Relaxed structures: In0.625Ga0.375As/In0.0625Al0.9375As on InP(110)

Each layer is strained to the substrate's lattice, and an alloy is one quasirandom cell.

A superlattice of the two layers (Al30As64Ga12In22), relaxed in r2SCAN:
128
Lattice="8.3226 0 0 0 11.77 0 0 0 32.646" pbc="T T T"
As 2.183 4.373 0.953
As 6.139 4.373 0.953
Ga 4.161 5.848 1.008
In 0 5.852 1.023
As 2.08 10.187 0.984
As 6.243 10.187 0.984
In 0 11.766 1.018
In 4.161 11.767 1.039
As 4.161 7.128 3.132
As 0 1.45 3.183
In 2.122 2.971 3.185
In 6.201 2.971 3.185
As 0 7.248 3.246
In 2.122 8.751 3.18
In 6.2 8.751 3.18
As 4.161 1.328 3.314
As 2.079 4.582 5.264
As 6.243 4.582 5.264
Ga 0 5.936 5.301
Ga 4.161 5.917 5.284
In 0 11.68 5.296
Ga 4.161 11.673 5.326
As 2.186 10.216 5.362
As 6.137 10.216 5.362
As 4.161 1.363 7.283
In 2.12 2.975 7.321
In 6.203 2.975 7.321
As 0 7.417 7.278
Ga 2.116 8.744 7.34
Ga 6.206 8.744 7.34
As 0 1.486 7.36
As 4.161 7.313 7.362
Ga 4.161 5.894 9.432
As 2.079 10.115 9.381
As 6.243 10.115 9.381
In 0 11.686 9.428
As 2.19 4.452 9.468
As 6.133 4.452 9.468
In 0 5.903 9.458
In 4.161 11.684 9.472
As 0 1.431 11.559
In 2.121 2.957 11.629
In 6.202 2.958 11.629
As 4.161 7.153 11.558
In 2.116 8.75 11.619
In 6.207 8.75 11.619
As 4.161 1.304 11.728
As 0 7.25 11.716
As 2.086 4.564 13.712
As 6.237 4.564 13.712
Ga 4.161 5.91 13.686
In 0 11.696 13.695
Ga 0 5.924 13.765
As 2.178 10.227 13.79
As 6.145 10.227 13.79
Ga 4.161 11.684 13.774
As 4.161 7.315 15.741
As 4.161 1.33 15.782
As 0 1.502 15.752
In 2.126 2.989 15.797
In 6.197 2.989 15.797
As 0 7.383 15.779
Ga 2.118 8.76 15.773
Ga 6.204 8.76 15.773
Al 0 5.946 17.816
Al 4.161 5.939 17.821
As 2.181 10.203 17.79
As 6.142 10.203 17.79
In 0 11.696 17.813
Al 4.161 11.705 17.802
As 2.086 4.558 17.908
As 6.237 4.558 17.908
As 4.161 1.514 19.745
As 0 1.598 19.849
Al 2.093 2.98 19.81
Al 6.23 2.98 19.81
As 0 7.425 19.799
As 4.161 7.406 19.815
Al 2.095 8.818 19.816
Al 6.228 8.818 19.816
Al 4.161 0.029 21.745
Al 0 0.042 21.761
As 2.091 4.479 21.776
As 6.232 4.479 21.776
Al 0 5.898 21.757
Al 4.161 5.888 21.762
As 2.078 10.369 21.758
As 6.245 10.369 21.758
As 4.161 1.528 23.727
As 0 1.611 23.659
Al 2.094 2.983 23.738
Al 6.229 2.983 23.738
As 0 7.411 23.724
As 4.161 7.385 23.726
Al 2.097 8.824 23.712
Al 6.226 8.824 23.712
Al 4.161 0.015 25.699
As 2.081 4.474 25.719
As 6.241 4.474 25.719
Al 0 5.908 25.702
Al 4.161 5.905 25.725
As 2.185 10.263 25.711
As 6.138 10.263 25.711
In 0 11.763 25.724
As 4.161 1.528 27.67
Al 2.094 2.985 27.702
Al 6.229 2.985 27.702
As 0 7.415 27.671
As 4.161 7.385 27.724
Al 2.097 8.822 27.709
Al 6.225 8.822 27.709
As 0 1.608 27.794
Al 4.161 0.011 29.635
Al 0 5.907 29.637
Al 0 0.024 29.686
As 2.085 4.496 29.66
As 6.237 4.496 29.66
Al 4.161 5.897 29.696
As 2.084 10.356 29.667
As 6.239 10.356 29.667
As 0 1.601 31.586
As 4.161 1.563 31.553
Al 2.099 2.964 31.594
Al 6.224 2.964 31.594
As 0 7.448 31.56
Al 2.092 8.807 31.614
Al 6.231 8.807 31.614
As 4.161 7.381 31.677
